Relaxed structures from a DFT study of Cr on Co's site at the basal ⟨a⟩ edge dislocation in Co (P63/mmc)

They can include metastable forms and reference structures, such as a clean host or a free molecule. Learned potentials proposed many of the starting structures, and made any amorphous part.

The defect in the dipole's cell (Co743Cr, net moment 1229.2 μB), relaxed in RPBE with the first 506 atoms held:
744
Lattice="39.1538 0 0 0.0682 24.4975 2.1788 0 0 8.7151" pbc="T T T"
Co 9.427 5.296 0.511
Co 12.111 5.293 0.528
Co 4.012 5.225 0.642
Co 6.728 5.303 0.561
Co 14.832 5.261 0.603
Co 19.924 0.987 0.742
Co 1.569 1.085 0.725
Co 17.309 1.12 0.718
Co 4.181 1.202 0.7
Co 14.694 1.227 0.691
Co 6.795 1.272 0.68
Co 9.428 1.291 0.673
Co 12.07 1.279 0.676
Co 25.227 4.828 0.71
Co 27.77 4.785 0.712
Co 30.311 4.782 0.713
Co 32.853 4.818 0.712
Co 22.678 4.904 0.705
Co 35.397 4.888 0.71
Co 20.113 5.01 0.694
Co 37.952 4.985 0.704
Co 1.378 5.101 0.686
Co 17.511 5.135 0.667
Co 27.724 0.73 0.791
Co 25.126 0.775 0.777
Co 22.529 0.862 0.76
Co 5.88 9.446 0.857
Co 10.704 9.447 0.927
Co 8.297 9.457 0.914
Co 13.114 9.45 0.887
Co 8.098 3.301 1.234
Co 10.758 3.294 1.22
Co 2.815 3.167 1.345
Co 16.056 3.208 1.316
Co 5.452 3.277 1.287
Co 13.414 3.287 1.257
Co 29.032 2.748 1.447
Co 23.881 2.838 1.432
Co 26.457 2.773 1.443
Co 31.605 2.765 1.446
Co 34.178 2.823 1.438
Co 21.295 2.939 1.408
Co 36.756 2.914 1.421
Co 0.197 3.033 1.391
Co 18.688 3.068 1.37
Co 26.546 6.84 1.409
Co 29.05 6.818 1.407
Co 31.555 6.834 1.409
Co 24.046 6.899 1.417
Co 34.058 6.886 1.416
Co 21.556 6.989 1.432
Co 36.555 6.968 1.428
Co 39.034 7.077 1.449
Co 24.162 10.996 1.392
Co 21.711 11.099 1.433
Co 21.816 15.221 1.413
Co 19.091 7.109 1.463
Co 2.326 7.209 1.496
Co 16.668 7.256 1.538
Co 19.27 11.233 1.478
Co 16.831 11.371 1.524
Co 19.377 15.364 1.459
Co 16.923 15.485 1.489
Co 7.018 15.61 1.521
Co 9.498 15.634 1.53
Co 11.977 15.621 1.527
Co 14.454 15.571 1.511
Co 4.726 7.351 1.606
Co 4.603 11.448 1.552
Co 7.053 11.51 1.598
Co 9.497 11.519 1.625
Co 11.937 11.513 1.614
Co 14.385 11.471 1.573
Co 7.105 7.394 1.748
Co 14.284 7.38 1.679
Co 9.499 7.357 1.81
Co 11.901 7.366 1.789
Co 8.084 5.301 2.708
Co 10.768 5.293 2.689
Co 13.466 5.29 2.739
Co 2.685 5.163 2.847
Co 16.184 5.202 2.819
Co 5.364 5.279 2.782
Co 24.104 8.946 2.848
Co 26.58 8.887 2.831
Co 24.179 13.047 2.793
Co 21.736 13.16 2.842
Co 21.909 17.282 2.842
Co 23.828 0.813 2.948
Co 21.228 0.921 2.93
Co 0.264 1.021 2.915
Co 2.875 1.147 2.892
Co 18.617 1.054 2.909
Co 5.487 1.244 2.867
Co 16.001 1.18 2.883
Co 8.109 1.286 2.854
Co 10.75 1.288 2.852
Co 13.384 1.26 2.861
Co 26.499 4.802 2.89
Co 29.041 4.779 2.891
Co 31.582 4.795 2.891
Co 34.124 4.849 2.89
Co 23.953 4.862 2.887
Co 36.673 4.933 2.886
Co 0.084 5.042 2.875
Co 21.398 4.954 2.88
Co 18.818 5.07 2.862
Co 21.639 9.041 2.872
Co 19.189 9.169 2.905
Co 2.234 9.27 2.934
Co 19.297 13.301 2.887
Co 16.854 13.429 2.932
Co 19.474 17.422 2.902
Co 17 17.535 2.927
Co 14.507 17.618 2.94
Co 6.996 17.656 2.944
Co 9.501 17.681 2.947
Co 12.005 17.668 2.946
Co 17.234 21.588 2.938
Co 4.356 21.657 2.92
Co 6.929 21.723 2.91
Co 12.077 21.736 2.91
Co 14.652 21.68 2.919
Co 9.502 21.751 2.907
Co 26.424 0.747 2.964
Co 16.754 9.315 2.956
Co 4.665 9.403 2.997
Co 14.325 9.43 3.032
Co 4.591 13.5 2.958
Co 14.402 13.522 2.971
Co 7.047 13.562 2.987
Co 9.499 13.581 2.998
Co 11.949 13.57 2.994
Co 22.46 21.324 3.022
Co 19.834 21.465 2.972
Co 9.501 9.449 3.107
Co 7.091 9.462 3.068
Co 11.908 9.45 3.091
Co 6.774 3.299 3.437
Co 9.428 3.297 3.399
Co 12.088 3.293 3.412
Co 1.503 3.099 3.549
Co 17.375 3.14 3.523
Co 4.133 3.23 3.496
Co 14.736 3.26 3.465
Co 25.169 2.801 3.617
Co 27.744 2.755 3.625
Co 30.319 2.752 3.626
Co 32.892 2.789 3.622
Co 22.59 2.884 3.6
Co 35.466 2.864 3.609
Co 19.995 3.001 3.57
Co 38.051 2.971 3.586
Co 27.798 6.824 3.586
Co 30.302 6.821 3.586
Co 22.799 6.94 3.602
Co 25.295 6.865 3.591
Co 32.807 6.855 3.591
Co 35.308 6.923 3.6
Co 20.319 7.046 3.622
Co 37.798 7.02 3.615
Co 1.109 7.141 3.646
Co 22.936 11.042 3.591
Co 25.389 10.961 3.555
Co 20.49 11.164 3.634
Co 23.031 15.149 3.56
Co 20.598 15.294 3.617
Co 15.861 19.616 3.647
Co 5.689 19.667 3.643
Co 8.231 19.712 3.642
Co 10.772 19.718 3.642
Co 13.314 19.685 3.644
Co 21.213 23.411 3.63
Co 18.601 23.545 3.607
Co 3.012 23.633 3.595
Co 5.606 23.722 3.579
Co 13.402 23.739 3.573
Co 15.998 23.662 3.589
Co 8.2 23.768 3.565
Co 10.802 23.773 3.561
Co 17.873 7.18 3.671
Co 3.531 7.281 3.721
Co 18.051 11.304 3.68
Co 3.38 11.396 3.708
Co 15.61 11.429 3.727
Co 18.152 15.428 3.654
Co 15.69 15.533 3.68
Co 5.779 15.585 3.692
Co 8.258 15.627 3.706
Co 10.738 15.632 3.709
Co 13.216 15.601 3.699
Co 23.664 19.266 3.73
Co 21.01 19.397 3.677
Co 18.421 19.517 3.656
Co 23.829 23.294 3.657
Co 15.473 7.331 3.782
Co 5.828 11.487 3.755
Co 8.277 11.519 3.794
Co 10.717 11.517 3.803
Co 13.16 11.499 3.775
Co 5.916 7.396 3.861
Co 13.095 7.382 3.925
Co 8.299 7.373 3.97
Co 10.701 7.354 3.988
Co 6.728 5.302 4.919
Co 9.427 5.296 4.868
Co 12.111 5.294 4.886
Co 14.694 1.227 5.049
Co 6.795 1.272 5.037
Co 9.428 1.291 5.031
Co 12.07 1.279 5.034
Co 1.378 5.101 5.043
Co 17.511 5.135 5.024
Co 4.011 5.226 4.999
Co 14.831 5.261 4.96
Co 25.342 8.911 5.017
Co 27.82 8.871 5.004
Co 22.87 8.989 5.038
Co 22.956 13.097 4.997
Co 20.517 13.23 5.044
Co 23.109 17.205 4.966
Co 27.724 0.73 5.149
Co 25.126 0.775 5.135
Co 22.529 0.862 5.118
Co 19.924 0.987 5.099
Co 1.569 1.085 5.083
Co 17.309 1.12 5.075
Co 4.181 1.202 5.058
Co 25.227 4.828 5.067
Co 27.77 4.785 5.07
Co 30.311 4.782 5.07
Co 32.853 4.818 5.07
Co 22.678 4.904 5.063
Co 35.397 4.888 5.068
Co 20.113 5.01 5.052
Co 37.952 4.985 5.061
Co 20.412 9.102 5.065
Co 1.014 9.201 5.09
Co 17.97 9.241 5.106
Co 3.45 9.34 5.14
Co 18.077 13.368 5.088
Co 15.628 13.481 5.131
Co 20.697 17.355 5.057
Co 18.241 17.482 5.096
Co 5.744 17.63 5.119
Co 13.257 17.647 5.123
Co 15.755 17.58 5.113
Co 8.248 17.673 5.125
Co 10.753 17.679 5.126
Co 18.531 21.53 5.132
Co 15.941 21.639 5.106
Co 5.642 21.695 5.093
Co 8.215 21.742 5.087
Co 10.789 21.749 5.087
Co 13.364 21.713 5.092
Co 5.88 9.446 5.214
Co 15.539 9.382 5.171
Co 13.114 9.45 5.245
Co 5.819 13.536 5.153
Co 8.274 13.576 5.174
Co 10.724 13.579 5.176
Co 13.175 13.552 5.164
Co 23.78 21.263 5.231
Co 21.144 21.395 5.174
Co 10.704 9.447 5.285
Co 8.297 9.457 5.272
Co 5.452 3.278 5.645
Co 8.099 3.301 5.591
Co 10.759 3.294 5.577
Co 13.414 3.287 5.615
Co 0.197 3.033 5.748
Co 18.688 3.068 5.727
Co 2.815 3.167 5.703
Co 16.056 3.208 5.674
Co 24.162 10.996 5.749
Co 6.902 23.75 5.75
Co 9.5 23.775 5.739
Co 12.103 23.761 5.744
Co 29.031 2.748 5.805
Co 23.881 2.838 5.789
Co 26.457 2.773 5.801
Co 31.605 2.765 5.803
Co 34.178 2.823 5.795
Co 21.295 2.939 5.766
Co 36.756 2.914 5.778
Co 26.546 6.84 5.767
Co 29.05 6.818 5.765
Co 31.555 6.834 5.767
Co 24.046 6.899 5.774
Co 34.058 6.886 5.774
Co 21.556 6.989 5.789
Co 36.555 6.968 5.786
Co 19.091 7.109 5.82
Co 39.034 7.077 5.806
Co 21.711 11.099 5.791
Co 19.27 11.233 5.835
Co 21.816 15.221 5.771
Co 19.377 15.364 5.816
Co 16.923 15.485 5.847
Co 19.71 19.459 5.843
Co 4.416 19.633 5.823
Co 17.138 19.57 5.829
Co 6.96 19.694 5.821
Co 9.501 19.72 5.82
Co 12.043 19.706 5.822
Co 14.587 19.655 5.824
Co 22.522 23.348 5.822
Co 25.137 23.254 5.847
Co 19.906 23.478 5.797
Co 17.298 23.608 5.777
Co 4.309 23.683 5.766
Co 14.7 23.706 5.76
Co 2.326 7.209 5.854
Co 16.668 7.256 5.895
Co 4.603 11.448 5.91
Co 16.831 11.371 5.882
Co 14.385 11.471 5.93
Co 7.018 15.61 5.879
Co 9.498 15.634 5.888
Co 11.977 15.621 5.884
Co 14.454 15.571 5.869
Co 22.325 19.331 5.877
Co 4.726 7.352 5.964
Co 14.284 7.38 6.036
Co 7.053 11.51 5.956
Co 9.497 11.519 5.982
Co 11.937 11.513 5.972
Co 7.105 7.393 6.106
Co 11.901 7.366 6.147
Co 9.498 7.357 6.167
Co 10.768 5.293 7.047
Co 5.364 5.28 7.14
Co 8.084 5.301 7.065
Co 13.467 5.29 7.097
Co 2.875 1.147 7.249
Co 5.487 1.244 7.225
Co 16.001 1.18 7.24
Co 8.109 1.286 7.211
Co 10.75 1.288 7.21
Co 13.385 1.26 7.218
Co 26.499 4.802 7.247
Co 29.041 4.779 7.249
Co 31.582 4.795 7.249
Co 34.124 4.849 7.248
Co 23.953 4.862 7.244
Co 36.673 4.933 7.244
Co 0.084 5.042 7.233
Co 21.398 4.954 7.237
Co 18.818 5.07 7.22
Co 2.685 5.163 7.205
Co 16.184 5.202 7.176
Co 24.104 8.946 7.205
Co 26.58 8.887 7.188
Co 21.639 9.041 7.229
Co 24.179 13.047 7.151
Co 21.736 13.16 7.199
Co 19.297 13.3 7.245
Co 21.909 17.282 7.2
Co 26.424 0.747 7.322
Co 23.828 0.813 7.305
Co 21.228 0.921 7.288
Co 0.264 1.021 7.273
Co 18.617 1.054 7.266
Co 19.189 9.169 7.262
Co 2.234 9.27 7.291
Co 16.754 9.314 7.314
Co 16.854 13.429 7.289
Co 4.591 13.5 7.315
Co 14.402 13.522 7.328
Co 7.047 13.562 7.345
Co 19.474 17.422 7.259
Co 17.001 17.535 7.285
Co 14.507 17.618 7.297
Co 6.996 17.656 7.302
Co 9.501 17.681 7.305
Co 12.005 17.668 7.304
Co 19.834 21.465 7.33
Co 17.234 21.588 7.296
Co 4.356 21.658 7.278
Co 6.929 21.723 7.268
Co 12.077 21.736 7.267
Co 14.652 21.68 7.276
Co 9.502 21.751 7.265
Co 4.665 9.403 7.354
Co 14.325 9.43 7.389
Co 7.091 9.461 7.426
Co 11.908 9.45 7.449
Co 9.499 13.581 7.356
Co 11.949 13.57 7.351
Co 22.461 21.324 7.38
Co 9.501 9.449 7.464
Co 6.773 3.299 7.794
Co 9.428 3.296 7.756
Co 12.088 3.293 7.769
Co 14.736 3.26 7.823
Co 19.995 3.001 7.927
Co 38.051 2.971 7.944
Co 1.503 3.099 7.906
Co 17.375 3.14 7.881
Co 4.133 3.23 7.853
Co 27.798 6.824 7.944
Co 30.302 6.821 7.944
Co 25.295 6.865 7.948
Co 32.807 6.855 7.948
Co 22.936 11.042 7.948
Co 25.389 10.961 7.912
Co 23.031 15.149 7.917
Co 5.605 23.722 7.937
Co 13.402 23.739 7.93
Co 15.998 23.662 7.947
Co 8.2 23.768 7.922
Co 10.802 23.773 7.919
Co 25.169 2.801 7.975
Co 27.744 2.755 7.982
Co 30.319 2.752 7.983
Co 32.892 2.789 7.979
Co 22.59 2.884 7.958
Co 35.466 2.864 7.967
Co 22.799 6.94 7.959
Co 35.308 6.923 7.958
Co 20.319 7.046 7.98
Co 37.798 7.02 7.973
Co 1.109 7.141 8.003
Co 17.873 7.18 8.028
Co 20.49 11.164 7.992
Co 18.051 11.304 8.037
Co 20.598 15.294 7.975
Co 18.152 15.428 8.011
Co 15.69 15.532 8.037
Co 5.779 15.585 8.049
Co 21.01 19.397 8.035
Co 18.421 19.517 8.013
Co 15.861 19.616 8.005
Co 5.689 19.667 8
Co 8.231 19.712 7.999
Co 10.772 19.718 8
Co 13.314 19.685 8.001
Co 23.829 23.294 8.014
Co 21.214 23.411 7.987
Co 18.601 23.545 7.965
Co 3.012 23.633 7.953
Co 3.531 7.281 8.078
Co 15.473 7.33 8.139
Co 3.38 11.396 8.066
Co 15.61 11.429 8.085
Co 5.828 11.487 8.112
Co 13.16 11.5 8.132
Co 8.258 15.627 8.063
Co 10.738 15.632 8.067
Co 13.216 15.601 8.056
Co 23.664 19.265 8.088
Co 5.916 7.397 8.218
Co 8.276 11.519 8.152
Co 10.717 11.517 8.16
Co 8.298 7.372 8.327
Co 10.701 7.354 8.346
Co 13.095 7.382 8.282
Co 23.109 17.205 9.323
Co 25.342 8.911 9.374
Co 27.82 8.871 9.362
Co 22.87 8.989 9.395
Co 20.412 9.102 9.423
Co 1.014 9.201 9.448
Co 22.956 13.097 9.354
Co 20.517 13.23 9.401
Co 18.077 13.368 9.446
Co 20.697 17.355 9.415
Co 5.642 21.695 9.45
Co 8.215 21.742 9.444
Co 10.789 21.749 9.444
Co 13.364 21.713 9.449
Co 17.97 9.241 9.464
Co 3.45 9.34 9.498
Co 15.539 9.382 9.529
Co 5.819 13.536 9.511
Co 15.628 13.481 9.489
Co 8.274 13.576 9.531
Co 10.724 13.579 9.534
Co 13.175 13.551 9.521
Co 18.241 17.482 9.453
Co 5.744 17.63 9.477
Co 13.257 17.647 9.48
Co 15.755 17.58 9.471
Co 8.248 17.673 9.482
Co 10.753 17.679 9.484
Co 21.144 21.395 9.532
Co 18.531 21.53 9.49
Co 15.941 21.639 9.463
Co 23.78 21.263 9.588
Co 17.298 23.608 10.134
Co 4.309 23.683 10.124
Co 6.902 23.75 10.108
Co 14.7 23.706 10.117
Co 9.5 23.776 10.097
Co 12.103 23.761 10.102
Co 22.325 19.33 10.234
Co 19.71 19.459 10.2
Co 4.416 19.632 10.18
Co 17.138 19.57 10.187
Co 6.96 19.694 10.178
Co 9.501 19.72 10.178
Co 12.043 19.706 10.179
Co 14.587 19.655 10.181
Co 22.522 23.348 10.18
Co 25.137 23.254 10.204
Co 19.906 23.478 10.154
Co 38.116 0.957 0.746
Co 30.328 0.725 0.791
Co 32.924 0.761 0.778
Co 35.516 0.841 0.762
Co 24.245 15.089 1.342
Co 26.615 10.937 1.365
Co 29.065 10.918 1.358
Co 31.517 10.929 1.365
Co 33.973 10.982 1.39
Co 36.427 11.074 1.427
Co 36.333 15.201 1.411
Co 38.872 11.2 1.465
Co 2.159 11.333 1.507
Co 38.773 15.333 1.451
Co 2.073 15.455 1.481
Co 4.541 15.549 1.503
Co 29.061 17.146 2.548
Co 26.671 17.125 2.584
Co 31.454 17.108 2.597
Co 26.628 12.99 2.749
Co 29.069 12.98 2.732
Co 31.51 12.984 2.749
Co 24.296 17.138 2.714
Cr 33.838 17.086 2.727
Co 29.059 8.865 2.824
Co 31.539 8.88 2.831
Co 34.017 8.933 2.847
Co 33.961 13.034 2.794
Co 36.408 13.135 2.836
Co 36.245 17.259 2.842
Co 34.22 0.796 2.949
Co 36.815 0.896 2.933
Co 36.488 9.019 2.867
Co 38.945 9.136 2.894
Co 38.848 13.268 2.879
Co 2.139 13.396 2.918
Co 38.685 17.392 2.896
Co 2.002 17.506 2.922
Co 4.494 17.596 2.935
Co 1.776 21.559 2.938
Co 29.026 0.723 2.972
Co 31.627 0.738 2.964
Co 35.711 21.303 3.016
Co 38.333 21.436 2.969
Co 25.102 21.222 3.083
Co 27.756 21.205 3.13
Co 30.42 21.196 3.13
Co 33.071 21.204 3.078
Co 27.867 15.05 3.437
Co 30.272 15.045 3.437
Co 27.841 10.923 3.538
Co 30.29 10.921 3.538
Co 32.685 15.045 3.488
Co 25.456 15.054 3.485
Co 32.744 10.95 3.554
Co 35.2 11.024 3.586
Co 37.65 11.136 3.625
Co 35.131 15.125 3.561
Co 37.556 15.268 3.61
Co 0.846 15.396 3.647
Co 3.144 19.59 3.645
Co 36.958 23.384 3.633
Co 0.412 23.512 3.613
Co 0.94 11.266 3.665
Co 3.306 15.505 3.672
Co 34.522 19.25 3.718
Co 37.158 19.37 3.67
Co 0.588 19.488 3.652
Co 26.45 23.227 3.675
Co 29.091 23.207 3.68
Co 31.73 23.216 3.675
Co 34.346 23.275 3.657
Co 26.393 19.205 3.813
Co 29.084 19.205 3.848
Co 31.789 19.191 3.805
Co 27.867 17.14 4.735
Co 30.264 17.134 4.74
Co 25.484 17.112 4.819
Co 32.64 17.087 4.842
Co 25.404 13.011 4.948
Co 27.849 12.983 4.914
Co 30.289 12.978 4.915
Co 30.299 8.867 5.005
Co 32.779 8.901 5.017
Co 35.254 8.971 5.035
Co 32.736 13 4.951
Co 35.184 13.077 4.996
Co 37.626 13.203 5.037
Co 35.035 17.188 4.97
Co 30.328 0.725 5.149
Co 32.924 0.761 5.135
Co 35.516 0.84 5.119
Co 38.116 0.957 5.103
Co 37.719 9.074 5.058
Co 0.915 13.334 5.078
Co 3.364 13.452 5.117
Co 37.454 17.328 5.05
Co 0.759 17.452 5.09
Co 3.245 17.554 5.108
Co 0.479 21.499 5.131
Co 3.068 21.612 5.107
Co 34.389 21.243 5.226
Co 37.023 21.368 5.17
Co 26.427 21.207 5.29
Co 29.088 21.203 5.316
Co 31.748 21.192 5.285
Co 26.664 15.046 5.635
Co 31.478 15.037 5.638
Co 29.071 15.05 5.609
Co 26.615 10.937 5.723
Co 29.065 10.917 5.715
Co 31.516 10.93 5.722
Co 33.972 10.98 5.747
Co 24.244 15.088 5.7
Co 33.904 15.073 5.698
Co 36.426 11.076 5.784
Co 38.872 11.2 5.823
Co 36.334 15.199 5.765
Co 38.773 15.334 5.809
Co 2.073 15.454 5.839
Co 38.45 19.429 5.838
Co 1.867 19.541 5.826
Co 33.039 23.239 5.847
Co 35.651 23.324 5.823
Co 38.263 23.447 5.801
Co 1.713 23.575 5.782
Co 2.159 11.333 5.864
Co 4.541 15.549 5.861
Co 33.149 19.201 5.941
Co 35.839 19.306 5.871
Co 27.768 23.213 5.858
Co 30.413 23.207 5.857
Co 25.027 19.219 5.952
Co 27.743 19.206 6.018
Co 30.431 19.199 6.014
Co 26.674 17.124 6.942
Co 29.07 17.144 6.907
Co 31.46 17.111 6.957
Co 26.628 12.99 7.107
Co 29.069 12.979 7.088
Co 31.51 12.981 7.108
Co 24.298 17.137 7.072
Co 33.845 17.121 7.078
Co 29.059 8.865 7.182
Co 31.539 8.88 7.188
Co 34.018 8.932 7.204
Co 36.488 9.02 7.224
Co 33.961 13.031 7.152
Co 36.407 13.137 7.194
Co 38.847 13.268 7.236
Co 36.245 17.258 7.194
Co 29.027 0.723 7.33
Co 31.627 0.738 7.322
Co 34.22 0.796 7.306
Co 36.815 0.897 7.29
Co 38.945 9.135 7.251
Co 2.138 13.396 7.276
Co 38.68 17.392 7.254
Co 1.999 17.506 7.279
Co 4.494 17.596 7.293
Co 38.331 21.435 7.327
Co 1.776 21.558 7.296
Co 25.102 21.222 7.44
Co 33.069 21.205 7.434
Co 35.709 21.302 7.374
Co 27.757 21.204 7.489
Co 30.419 21.197 7.485
Co 30.274 15.043 7.797
Co 32.688 15.042 7.841
Co 25.457 15.054 7.842
Co 27.869 15.05 7.794
Co 27.841 10.923 7.896
Co 30.29 10.919 7.896
Co 32.744 10.951 7.912
Co 35.2 11.024 7.944
Co 35.12 15.13 7.911
Co 37.65 11.136 7.983
Co 0.939 11.266 8.022
Co 37.552 15.267 7.97
Co 0.844 15.397 8.004
Co 3.305 15.506 8.029
Co 37.153 19.369 8.03
Co 0.586 19.487 8.009
Co 3.143 19.59 8.002
Co 26.45 23.227 8.032
Co 29.091 23.207 8.038
Co 31.729 23.216 8.033
Co 34.345 23.274 8.015
Co 36.957 23.384 7.991
Co 0.412 23.512 7.97
Co 34.507 19.246 8.079
Co 26.391 19.206 8.169
Co 29.088 19.203 8.205
Co 31.784 19.192 8.169
Co 27.87 17.14 9.091
Co 30.273 17.131 9.102
Co 25.486 17.112 9.176
Co 32.657 17.094 9.186
Co 25.404 13.011 9.306
Co 27.849 12.983 9.272
Co 30.288 12.977 9.273
Co 32.735 13 9.307
Co 35.044 17.182 9.319
Co 30.299 8.868 9.362
Co 32.779 8.901 9.374
Co 35.254 8.971 9.393
Co 37.719 9.074 9.416
Co 35.188 13.075 9.352
Co 37.627 13.202 9.395
Co 0.915 13.334 9.435
Co 37.457 17.328 9.412
Co 0.76 17.452 9.447
Co 3.364 13.453 9.475
Co 3.245 17.554 9.465
Co 37.023 21.368 9.528
Co 0.479 21.499 9.488
Co 3.067 21.611 9.464
Co 26.426 21.207 9.647
Co 31.743 21.196 9.643
Co 34.39 21.243 9.581
Co 29.087 21.202 9.674
Co 26.666 15.047 9.992
Co 31.483 15.035 9.995
Co 29.073 15.05 9.967
Co 33.908 15.068 10.046
Co 1.713 23.575 10.139
Co 35.835 19.305 10.23
Co 38.452 19.43 10.196
Co 1.867 19.541 10.183
Co 27.768 23.213 10.215
Co 30.412 23.208 10.216
Co 33.039 23.239 10.204
Co 35.652 23.326 10.181
Co 38.262 23.447 10.158
Co 25.028 19.219 10.31
Co 33.15 19.208 10.297
Co 27.74 19.206 10.373
Co 30.427 19.199 10.375
